Relaxed structures: I41/a ZrGeO4(001) on Pn-3m SiC2N4(100)

2 cells of ZrGeO4(001) on 1 of SiC2N4(100), with [1-10] along [010]; the film is strained by −3.6% and −3.6% in the plane and +3.4% along its normal. The learned potential PET-MAD placed the film on the substrate, for up to three pairs of terminations. DFT then relaxed up to 6 Å on each side of the interface, with the rest of the substrate held and the rest of the film rigid, and the same atoms of each slab alone.

The strained slab of I41/a ZrGeO4(001) alone (14 Ge, 56 O and 14 Zr atoms), relaxed in r2SCAN+rVV10:
84
Lattice="6.6394 0 0 0 6.6394 0 0 0 32" pbc="T T F"
O 0.789 2.393 6.865
O 3.915 2.656 6.864
O 4.109 5.713 6.865
O 0.596 5.975 6.865
Ge 2.352 2.524 7.65
Ge 5.672 5.844 7.65
Zr 5.672 2.525 7.877
Zr 2.353 5.844 7.877
O 5.44 0.645 8.65
O 2.584 1.084 8.65
O 2.12 3.965 8.65
O 5.904 4.404 8.65
O 0.376 2.348 9.673
O 4.329 2.701 9.672
O 3.695 5.667 9.673
O 1.009 6.021 9.672
Ge 0.694 0.865 10.533
Zr 4.014 0.865 10.541
Zr 0.694 4.184 10.541
Ge 4.013 4.184 10.533
O 5.869 0.561 11.434
O 2.158 1.17 11.433
O 2.549 3.881 11.434
O 5.478 4.489 11.433
O 4.214 2.212 12.37
O 0.495 2.839 12.374
O 0.894 5.532 12.37
O 3.814 6.159 12.374
Zr 2.355 2.523 13.273
Ge 5.674 2.524 13.272
Ge 2.354 5.843 13.272
Zr 5.674 5.843 13.273
O 2.034 0.664 14.17
O 5.982 1.064 14.173
O 5.354 3.984 14.17
O 2.663 4.384 14.173
O 3.696 2.323 15.101
O 1.002 2.725 15.098
O 0.376 5.643 15.101
O 4.322 6.044 15.098
Zr 0.694 0.865 15.999
Ge 4.013 0.864 16.001
Ge 0.694 4.183 16.001
Zr 4.014 4.184 15.999
O 2.553 0.552 16.9
O 5.474 1.178 16.898
O 5.872 3.872 16.9
O 2.155 4.498 16.898
O 0.894 2.212 17.825
O 3.814 2.839 17.828
O 4.214 5.532 17.825
O 0.495 6.159 17.828
Ge 2.354 2.524 18.727
Zr 5.674 2.523 18.728
Zr 2.355 5.843 18.728
Ge 5.674 5.843 18.727
O 5.354 0.664 19.625
O 2.663 1.064 19.628
O 2.034 3.984 19.625
O 5.982 4.384 19.628
O 0.381 2.328 20.564
O 4.318 2.718 20.562
O 3.701 5.648 20.564
O 0.998 6.037 20.562
Ge 0.691 0.862 21.459
Zr 4.012 0.863 21.453
Zr 0.692 4.182 21.453
Ge 4.011 4.182 21.459
O 5.849 0.548 22.32
O 2.173 1.181 22.319
O 2.529 3.868 22.32
O 5.493 4.501 22.319
O 4.229 2.291 23.345
O 0.475 2.76 23.346
O 0.909 5.61 23.345
O 3.794 6.079 23.346
Zr 2.351 2.523 24.108
Zr 5.671 5.843 24.108
Ge 5.671 2.523 24.34
Ge 2.352 5.843 24.34
O 2.227 0.768 25.129
O 5.796 0.96 25.128
O 5.546 4.088 25.129
O 2.477 4.279 25.128
